Relaxed surfaces of HoRh4Si2 (Pnma)

Miller indices refer to the conventional cell with roughly a = 11.3 Å, b = 4.1 Å, c = 9.1 Å. A slab's termination, or an adsorbate's site, needn't be the most stable one. Unless it was free, the lattice is the bulk crystal's, which may come from another functional.

A (411) slab (20 Ho, 80 Rh and 40 Si atoms), relaxed in r2SCAN:
140
Lattice="9.8894 0 0 -3.1472 18.6 0 0 0 27.1088" pbc="T T F"
Si -0.809 15.84 8.04
Rh 0.735 17.582 8.12
Ho 5.92 1.02 8.454
Rh 1.121 14.69 8.613
Rh 6.324 3.713 8.848
Si 7.059 6.116 8.83
Rh -1.176 7.79 8.792
Ho 0.983 9.72 8.782
Si 3.903 10.823 8.832
Rh 8.983 4.776 8.869
Rh 1.313 6.593 8.994
Rh 3.588 8.442 8.982
Si 8.429 2.524 9.116
Rh 4.917 12.989 9.108
Ho 5.833 15.817 9.14
Rh 3.174 16.882 9.084
Si 2.87 0.659 9.289
Rh 2.111 12.174 9.323
Rh -1.897 17.402 9.326
Rh 3.457 2.978 9.417
Rh 8.571 0.163 9.539
Si 1.358 4.209 9.466
Rh 0.855 1.78 9.589
Ho 4.189 5.822 9.574
Si 3.217 14.555 9.566
Rh -1.284 14.488 9.925
Rh 5.832 10.387 10.059
Si 7.029 12.658 10.108
Si 8.108 9.476 10.333
Rh 6.292 7.724 10.415
Rh -0.689 11.669 10.459
Ho 0.927 16.596 10.665
Si 2.107 7.759 10.804
Rh 4.613 0.729 10.91
Rh 7.118 1.988 11.029
Si 5.186 3.291 10.964
Rh 6.928 5.007 11.033
Rh 3.112 10.012 11.016
Ho -0.727 6.648 11.102
Si 3.67 18.127 11.073
Rh 1.466 13.926 11.203
Rh -0.376 3.638 11.274
Rh 2.135 5.314 11.411
Rh 0.369 9.236 11.504
Si -1.914 16.14 11.513
Si 1.359 11.565 11.612
Ho 4.146 12.579 11.627
Rh 6.254 14.358 11.555
Rh 3.757 15.673 11.64
Rh -1.287 18.576 11.62
Si 9.55 1.168 11.657
Rh 6.013 17.285 11.822
Ho 2.433 2.707 12.011
Rh 3.993 7.53 12.152
Si 5.255 9.675 12.271
Rh 7.019 11.553 12.261
Rh 4.574 4.874 12.675
Si 6.337 6.69 12.657
Rh 7.598 8.827 12.686
Ho -0.78 13.658 12.794
Rh 5.135 2.106 13.113
Rh 2.389 17.647 13.095
Si 0.342 4.808 13.204
Rh 1.376 7.096 13.225
Si 3.56 0.23 13.278
Si 1.969 15.187 13.253
Rh -0.247 16.453 13.262
Rh 7.862 0.671 13.366
Ho 7.412 3.705 13.39
Rh -0.264 11.022 13.391
Rh 0.264 2.388 13.717
Ho 2.477 9.705 13.719
Rh 2.027 12.739 13.743
Si 6.33 13.18 13.831
Rh 6.99 15.556 13.847
Rh 8.513 6.314 13.884
Si -0.342 8.602 13.905
Si 4.773 16.823 13.856
Rh 4.755 11.304 13.995
Rh 4.353 14.363 14.014
Ho -2.367 18.352 14.315
Rh 2.291 4.583 14.423
Rh 5.315 8.536 14.434
Si 3.552 6.72 14.452
Rh 2.87 1.857 14.848
Si 4.635 3.734 14.838
Rh 5.897 5.88 14.957
Ho 7.457 10.703 15.098
Rh 0.729 14.725 15.287
Ho 5.743 0.831 15.482
Si 8.53 1.845 15.496
Si 0.34 12.242 15.452
Rh -1.86 13.434 15.489
Rh 2.985 16.337 15.469
Rh -0.369 4.174 15.605
Si -1.234 15.87 15.596
Rh 0.488 17.652 15.554
Rh 7.755 8.096 15.698
Rh 0.376 9.772 15.835
Rh 5.276 18.084 15.905
Ho 0.727 6.762 16.006
Si 3.072 13.883 16.036
Rh 6.778 3.398 16.093
Rh 2.962 8.403 16.075
Si 4.703 10.119 16.145
Rh 2.771 11.422 16.08
Rh 5.277 12.681 16.198
Si 7.782 5.651 16.305
Ho 5.816 15.414 16.444
Rh 0.689 1.741 16.65
Rh 3.597 5.686 16.694
Si 1.781 3.934 16.776
Si 2.861 0.752 17.001
Rh 4.058 3.023 17.049
Rh -1.863 17.522 17.184
Ho 5.7 7.588 17.535
Rh -0.855 11.63 17.519
Si 3.525 17.455 17.543
Si -1.358 9.201 17.642
Rh 1.318 13.247 17.57
Rh 6.433 10.432 17.692
Rh 7.779 1.236 17.786
Si 7.019 12.751 17.82
Rh -1.251 14.607 17.782
Rh 4.973 0.421 18.001
Si 1.461 10.885 17.993
Rh 3.568 15.128 18.025
Ho 0.909 16.193 17.968
Rh 6.302 4.968 18.126
Rh 8.576 6.817 18.115
Rh 0.907 8.634 18.239
Si 5.986 2.587 18.277
Ho 8.906 3.69 18.326
Rh 1.176 5.62 18.317
Si 2.831 7.294 18.279
Rh 3.566 9.697 18.261
Rh 5.622 17.32 18.496
Ho 3.969 12.39 18.655
Rh 6.007 14.428 18.989
Si -2.338 16.17 19.069

A (101) slab (8 Ho, 32 Rh and 16 Si atoms), relaxed in r2SCAN:
56
Lattice="4.0828 0 0 0 14.3473 0 0 0 28.5528" pbc="T T F"
Rh 1.021 2.66 8.049
Rh 3.062 5.395 7.957
Si 1.021 9.426 7.972
Si 3.062 1.36 8.411
Rh 1.021 7.084 8.503
Ho 3.062 12.044 8.492
Rh 1.021 14.31 8.574
Rh 3.062 8.994 8.958
Si 1.021 4.722 9.066
Rh 3.062 3.488 9.832
Rh 1.021 10.705 10.023
Rh 3.062 0.021 10.492
Ho 3.062 6.491 10.522
Si 1.021 12.997 10.489
Ho 1.021 1.786 10.899
Rh 1.021 8.291 11.176
Si 3.062 9.634 11.17
Rh 1.021 4.778 11.487
Rh 3.062 11.968 11.598
Si 3.062 3.46 12.244
Rh 1.021 13.66 12.707
Si 1.021 6.797 13.048
Ho 1.021 10.616 13.104
Rh 3.062 1.201 13.187
Rh 3.062 8.274 13.205
Rh 3.062 5.458 13.418
Rh 1.021 3.187 13.616
Si 3.062 12.947 13.915
Si 1.021 0.98 14.638
Rh 3.062 10.74 14.937
Rh 1.021 8.469 15.134
Rh 1.021 5.653 15.348
Ho 3.062 3.311 15.449
Rh 1.021 12.726 15.366
Si 3.062 7.13 15.505
Rh 3.062 0.267 15.846
Si 1.021 10.467 16.309
Rh 1.021 1.959 16.955
Rh 3.062 9.149 17.066
Si 1.021 4.293 17.383
Rh 3.062 5.636 17.376
Ho 3.062 12.141 17.654
Ho 1.021 7.436 18.03
Si 3.062 0.93 18.064
Rh 1.021 13.906 18.061
Rh 3.062 3.222 18.53
Rh 1.021 10.439 18.721
Si 3.062 9.205 19.486
Rh 1.021 4.933 19.595
Rh 3.062 13.964 19.979
Ho 1.021 1.883 20.061
Rh 3.062 6.843 20.05
Si 1.021 12.567 20.141
Rh 3.062 11.267 20.503
Si 3.062 4.501 20.581
Rh 1.021 8.532 20.595

A (110) slab (12 Ho, 48 Rh and 24 Si atoms), relaxed in r2SCAN with the first 30 atoms held:
84
Lattice="9.0073 0 0 0 11.8904 0 0 0 26.8378" pbc="T T F"
Rh 3.467 2.799 11.505
Rh 7.971 8.728 11.499
Si 1.045 3.402 11.725
Rh 7.449 3.412 11.729
Si 5.296 4.223 12.025
Rh 4.442 10.365 12.097
Ho 1.34 10.575 12.174
Rh 7.352 11.159 12.387
Rh 1.655 5.612 12.533
Ho 7.667 6.196 12.746
Rh 4.566 6.406 12.823
Si 3.711 0.657 12.895
Rh 1.558 1.469 13.192
Si 7.962 1.478 13.195
Rh 5.54 2.082 13.416
Rh 1.036 8.043 13.422
Si 3.459 8.647 13.642
Rh 6.062 8.656 13.646
Si 8.215 9.468 13.943
Rh 0.062 3.719 14.014
Ho 3.164 3.929 14.091
Rh 6.159 4.513 14.305
Rh 2.848 10.856 14.45
Ho 5.844 11.44 14.664
Rh 8.945 11.65 14.741
Si 0.793 5.902 14.812
Rh 2.945 6.713 15.109
Si 5.549 6.723 15.113
Rh 3.467 1.397 15.339
Rh 7.971 7.326 15.333
Rh 3.345 4.391 7.88
Si 1.032 5.028 8.13
Rh 7.65 4.719 8.185
Si 5.385 5.569 8.202
Ho 1.123 0.352 8.339
Rh 4.4 0.068 8.497
Rh 7.284 0.567 8.611
Rh 1.785 7.118 8.767
Si 3.606 2.226 8.939
Ho 7.695 7.736 8.853
Rh 4.608 7.691 9.023
Si 7.86 2.702 9.394
Rh 1.39 2.948 9.387
Rh 5.527 3.449 9.534
Rh 1.15 9.6 9.647
Si 3.529 10.123 9.726
Rh 6.018 9.939 9.923
Si 8.16 10.845 10.031
Rh 0.067 5.255 10.328
Ho 3.242 5.434 10.293
Rh 6.28 5.872 10.434
Rh 2.661 0.404 10.573
Ho 5.754 0.907 10.763
Rh 8.949 1.144 10.933
Si 0.836 7.39 10.954
Si 5.566 8.024 11.255
Rh 2.986 8.165 11.333
Rh 7.49 1.96 15.504
Si 1.062 2.101 15.582
Si 5.339 2.736 15.884
Rh 4.445 8.981 15.905
Ho 1.251 9.219 16.075
Rh 7.165 9.721 16.265
Rh 1.776 4.253 16.404
Ho 7.746 4.691 16.544
Rh 4.571 4.871 16.51
Si 3.657 11.171 16.807
Rh 1.514 0.186 16.915
Si 8.033 0.002 17.112
Rh 5.654 0.525 17.191
Rh 1.023 6.676 17.304
Si 3.356 7.423 17.444
Rh 5.894 7.178 17.45
Rh 0.104 2.435 17.814
Si 8.11 7.899 17.899
Ho 3.191 2.389 17.985
Rh 6.289 3.007 18.07
Rh 2.78 9.558 18.227
Rh 8.904 10.057 18.34
Ho 5.627 9.774 18.498
Si 0.882 4.556 18.636
Si 5.535 5.098 18.708
Rh 3.146 5.406 18.652
Rh 7.848 5.734 18.958

A (011) slab (12 Ho, 48 Rh and 24 Si atoms), relaxed in r2SCAN:
84
Lattice="9.8894 0 0 0 11.1675 0 0 0 26.0034" pbc="T T F"
Rh 1.768 2.706 7.765
Rh 6.712 2.878 7.765
Rh 6.88 0.121 8.053
Rh 1.936 5.463 8.053
Si 2.067 0.437 8.208
Si 7.012 5.147 8.208
Rh 7.85 7.412 8.578
Rh 2.905 9.339 8.578
Ho 9.203 1.84 8.662
Ho 4.258 3.744 8.662
Si 3.541 7.022 8.686
Si 8.486 9.729 8.686
Rh 4.224 0.662 9.157
Rh 9.168 4.922 9.157
Ho 0.731 7.521 9.492
Ho 5.675 9.231 9.492
Rh 5.487 6.264 9.686
Rh 0.542 10.487 9.686
Si 6.275 1.644 9.777
Si 1.33 3.94 9.777
Rh 1.984 1.687 10.308
Rh 6.928 3.897 10.308
Rh 7.923 0.157 10.642
Rh 2.978 5.427 10.642
Si 7.948 6.339 10.729
Si 3.003 10.412 10.729
Rh 3.535 8.036 10.927
Rh 8.479 8.715 10.927
Rh 4.54 2.593 11.25
Rh 9.484 2.991 11.25
Rh 5.175 0.022 11.663
Si 0.206 0.726 11.674
Si 5.151 4.857 11.674
Rh 0.23 5.562 11.663
Rh 6.182 7.392 12.112
Rh 1.238 9.359 12.112
Si 1.881 7.071 12.39
Si 6.825 9.681 12.39
Ho 7.27 2.003 12.63
Ho 2.325 3.581 12.63
Rh 2.547 0.606 12.771
Rh 7.492 4.978 12.771
Rh 3.859 6.189 13.232
Rh 8.804 10.562 13.232
Ho 9.026 7.587 13.374
Ho 4.081 9.164 13.374
Si 4.526 1.487 13.614
Si 9.47 4.097 13.614
Rh 0.224 1.808 13.891
Rh 5.169 3.776 13.891
Rh 1.232 5.605 14.341
Si 6.2 6.31 14.329
Si 1.255 10.441 14.329
Rh 6.176 11.146 14.341
Rh 1.867 8.177 14.754
Rh 6.811 8.574 14.754
Rh 2.872 2.453 15.076
Rh 7.816 3.131 15.076
Si 8.348 0.755 15.274
Si 3.403 4.829 15.274
Rh 8.373 5.74 15.362
Rh 3.428 11.011 15.362
Rh 4.423 7.271 15.695
Rh 9.368 9.48 15.695
Si 0.131 7.227 16.227
Si 5.076 9.524 16.227
Rh 0.919 0.681 16.317
Rh 5.864 4.903 16.317
Ho 5.676 1.937 16.512
Ho 0.731 3.647 16.512
Rh 2.183 6.245 16.847
Rh 7.127 10.506 16.847
Si 2.865 1.438 17.318
Si 7.81 4.146 17.318
Ho 7.093 7.423 17.341
Ho 2.148 9.328 17.341
Rh 8.446 1.828 17.425
Rh 3.502 3.755 17.425
Si 4.339 6.02 17.795
Si 9.284 10.731 17.795
Rh 9.415 5.704 17.95
Rh 4.471 11.047 17.95
Rh 4.639 8.289 18.238
Rh 9.583 8.462 18.238

A (211) slab (16 Ho, 64 Rh and 32 Si atoms), relaxed in r2SCAN:
112
Lattice="9.8894 0 0 3.3711 13.4173 0 0 0 28.3651" pbc="T T F"
Rh 5.298 4.843 7.892
Rh 7.963 11.187 8.174
Si 3.756 3.192 8.397
Rh 5.791 8.931 8.399
Rh 7.842 3.576 8.512
Ho 10.589 10.369 8.751
Rh 5.571 1.739 8.869
Si 4.688 6.882 8.894
Rh 2.909 0.886 9.132
Ho 0.828 3.133 9.238
Si 7.904 9.166 9.321
Rh 9.683 7.605 9.354
Rh 2.966 5.254 9.452
Si 7.879 1.464 9.601
Ho 5.653 11.588 9.555
Si 8.36 13.025 9.608
Si 8.625 5.391 9.697
Rh 3.549 9.216 9.827
Rh 6.897 6.947 9.942
Rh 0.071 0.251 9.96
Ho 5.839 4.324 10.346
Si 1.936 7.495 10.399
Rh 10.747 12.596 10.463
Si 2.876 11.371 10.632
Rh 3.579 2.769 10.805
Rh 8.545 10.949 10.916
Rh 8.662 3.157 11.103
Rh 10.512 5.444 11.068
Rh 6.227 9.27 11.128
Si 1.839 1.083 11.294
Rh 4.236 6.897 11.291
Rh 11.09 9.646 11.29
Rh 6.158 1.487 11.464
Rh 7.17 13.276 11.717
Si 2.976 4.856 11.841
Ho 8.984 8.028 11.915
Rh 4.626 12.082 12.13
Rh 7.888 5.412 12.207
Rh 1.234 3.121 12.423
Si 6.248 7.135 12.38
Ho 8.991 0.876 12.484
Si 9.546 12.713 12.632
Ho 3.998 9.451 12.729
Si 6.803 11.048 12.674
Rh 1.941 7.207 12.845
Si 6.86 3.199 12.917
Rh 5.147 4.863 13.05
Rh 11.78 11.572 13.027
Ho 4.033 2.265 13.457
Si 10.07 5.495 13.481
Rh 9.191 10.473 13.59
Rh 1.79 0.679 13.772
Si 11.151 9.289 13.847
Rh 6.882 8.902 13.935
Rh 8.836 3.446 14.093
Rh 6.788 1.077 14.178
Rh 4.563 7.207 14.187
Rh 2.515 4.838 14.272
Rh 7.84 12.799 14.43
Si 3.571 12.412 14.518
Rh 9.561 7.605 14.593
Rh 5.531 11.228 14.775
Si 1.281 2.789 14.884
Ho 7.318 6.018 14.908
Rh 6.204 3.421 15.315
Rh 2.942 10.129 15.338
Si 4.491 5.085 15.448
Rh 9.41 1.077 15.52
Ho 10.724 12.25 15.636
Si 5.176 8.988 15.733
Si 7.919 10.653 15.691
Rh 10.117 5.163 15.942
Ho 2.36 7.408 15.881
Si 5.103 1.149 15.985
Rh 3.464 2.872 16.158
Rh 10.097 9.619 16.235
Ho 2.367 0.256 16.45
Si 8.375 3.428 16.524
Rh 7.552 8.425 16.648
Rh 5.193 6.796 16.901
Rh 7.115 1.387 17.075
Si 9.512 7.201 17.072
Rh 3.632 12.055 17.075
Rh 8.496 12.431 17.237
Rh 0.839 2.839 17.297
Rh 2.689 5.127 17.262
Rh 6.177 10.751 17.45
Rh 7.772 5.514 17.56
Si 11.846 10.33 17.733
Rh 3.975 9.105 17.902
Si 9.415 0.788 17.966
Ho 5.512 3.959 18.019
Rh 4.454 1.337 18.423
Rh 11.28 8.032 18.405
Rh 11.173 12.485 18.538
Si 2.726 2.892 18.668
Si 3.472 6.819 18.764
Si 6.362 8.675 18.757
Ho 9.07 10.113 18.81
Rh 8.385 3.029 18.913
Rh 1.668 0.678 19.011
Si 6.818 12.535 19.044
Ho 10.523 5.151 19.127
Rh 8.442 7.398 19.233
Si 6.664 1.402 19.471
Rh 5.781 6.545 19.496
Ho 4.133 11.332 19.614
Rh 3.509 4.707 19.853
Si 7.595 5.091 19.968
Rh 8.931 12.77 19.966
Rh 6.759 10.514 20.191
Rh 6.053 3.44 20.473
